Relaxed point defects in Sc8Hf6N9 (R3m)

Each is one defect in a periodic cell, named by the atoms that it adds and removes. Nearby atoms may have rearranged, and its site needn't be the most stable one. Unless it was free, the lattice is the bulk crystal's, which may come from another functional.

O in place of one N atom (Hf42N62OSc56), relaxed in r2SCAN:
161
Lattice="7.9758 2.7629 0 1.5952 8.2887 0 1.5952 0.921 36.252" pbc="T T T"
N 1.606 2.756 0.004
N 4.79 2.756 -0.002
N 7.969 2.762 0.005
N 3.193 5.527 0.012
N 6.386 5.537 0.004
N 4.795 8.294 -0.002
N 7.972 8.293 -0.002
Sc 1.597 0.921 1.315
Sc 3.193 3.688 1.313
Sc 6.383 3.686 1.316
Sc 1.601 6.446 1.313
Sc 4.785 6.446 1.313
Sc 7.98 6.447 1.315
Sc 6.384 9.21 1.307
N 3.192 1.842 2.609
N 1.597 4.605 2.606
N 4.789 4.605 2.606
N 7.979 4.606 2.605
N 3.193 7.369 2.606
N 6.385 7.368 2.609
N 7.978 10.133 2.609
Sc 1.599 2.763 3.885
Sc 4.788 2.762 3.883
Sc 3.193 5.526 3.886
Sc 6.383 5.527 3.885
Sc 4.789 8.29 3.883
Sc 7.978 8.29 3.883
Sc 9.573 11.051 3.885
N 1.597 0.922 5.221
N 3.193 3.685 5.22
N 6.383 3.684 5.221
N 1.598 6.447 5.22
N 4.788 6.447 5.22
N 7.978 6.447 5.221
N 6.383 9.21 5.221
Sc 3.193 1.842 6.44
Sc 1.597 4.605 6.44
Sc 4.788 4.605 6.44
Sc 7.978 4.605 6.44
Sc 3.193 7.368 6.44
Sc 6.383 7.368 6.44
Sc 7.978 10.131 6.44
N 1.597 2.763 7.86
N 4.787 2.763 7.859
N 3.192 5.526 7.86
N 6.382 5.526 7.86
N 4.787 8.289 7.859
N 7.978 8.289 7.859
N 9.573 11.052 7.86
Sc 1.597 0.921 8.992
Sc 3.192 3.684 8.992
Sc 6.382 3.684 8.992
Sc 1.597 6.447 8.992
Sc 4.787 6.447 8.992
Sc 7.977 6.447 8.992
Sc 6.382 9.21 8.992
Hf 1.594 2.764 11.784
Hf 4.784 2.765 11.784
Hf 3.189 5.527 11.784
Hf 6.379 5.528 11.784
Hf 4.784 8.291 11.784
Hf 7.974 8.29 11.784
Hf 9.569 11.053 11.784
Hf 1.593 0.923 14.236
Hf 3.188 3.686 14.236
Hf 6.379 3.686 14.236
Hf 4.783 6.449 14.236
Hf 7.974 6.449 14.236
Hf 6.379 9.211 14.236
Hf 9.569 9.211 14.236
Hf 1.594 2.764 16.83
Hf 4.784 2.764 16.83
Hf 3.189 5.527 16.83
Hf 6.379 5.527 16.83
Hf 4.784 8.29 16.83
Hf 7.974 8.29 16.83
Hf 9.57 11.053 16.83
N 3.189 1.844 18.123
N 4.784 4.606 18.122
N 7.975 4.606 18.123
N 3.189 7.369 18.123
N 6.379 7.369 18.123
N 9.569 7.369 18.123
N 7.974 10.132 18.123
Hf 1.594 0.922 19.427
Hf 3.189 3.685 19.427
Hf 6.379 3.685 19.427
Hf 4.784 6.448 19.427
Hf 7.974 6.448 19.427
Hf 6.379 9.211 19.427
Hf 9.57 9.211 19.427
Hf 1.595 2.764 22.011
Hf 4.785 2.764 22.011
Hf 3.19 5.527 22.011
Hf 6.381 5.527 22.011
Hf 4.785 8.29 22.011
Hf 7.975 8.29 22.011
Hf 9.571 11.053 22.011
Hf 1.597 0.921 24.592
Hf 3.193 3.684 24.592
Hf 6.383 3.684 24.592
Hf 4.787 6.447 24.592
Hf 7.978 6.448 24.592
Hf 6.383 9.21 24.592
Hf 9.573 9.21 24.592
N 3.192 1.842 25.88
N 4.788 4.605 25.879
N 7.978 4.606 25.88
N 3.193 7.368 25.879
N 6.383 7.368 25.879
N 9.573 7.368 25.88
N 7.978 10.131 25.879
Sc 1.598 2.763 27.209
Sc 4.789 2.763 27.212
Sc 3.192 5.527 27.211
Sc 6.383 5.525 27.211
Sc 4.789 8.29 27.211
Sc 7.978 8.29 27.212
Sc 9.572 11.052 27.212
N 1.598 0.921 28.498
N 3.194 3.685 28.498
N 6.382 3.685 28.495
N 4.788 6.447 28.499
N 7.978 6.448 28.498
N 6.383 9.209 28.495
N 9.575 9.211 28.495
Sc 3.19 1.844 29.78
Sc 4.787 4.606 29.778
Sc 7.982 4.608 29.78
Sc 3.194 7.369 29.778
Sc 6.384 7.367 29.778
Sc 9.574 7.365 29.78
Sc 7.979 10.131 29.787
N 4.796 2.76 31.102
N 3.186 5.534 31.096
N 6.381 5.516 31.096
N 9.574 5.526 31.088
N 4.799 8.292 31.096
N 7.978 8.297 31.102
N 9.568 11.048 31.102
Sc 1.588 0.922 32.376
Sc 3.198 3.676 32.376
Sc 6.383 3.721 32.351
Sc 4.788 6.447 32.377
Sc 7.984 6.456 32.376
Sc 6.353 9.192 32.351
Sc 9.605 9.193 32.352
N 3.208 1.847 33.676
N 4.799 4.595 33.675
N 7.974 4.59 33.676
N 3.178 7.365 33.675
N 6.388 7.383 33.675
N 9.563 7.38 33.676
O 7.979 10.132 33.676
Sc 4.757 2.781 34.997
Sc 3.189 5.535 34.972
Sc 6.378 5.519 34.972
Sc 9.574 5.527 34.972
Sc 4.798 8.289 34.972
Sc 7.979 8.254 34.997
Sc 9.605 11.071 34.997
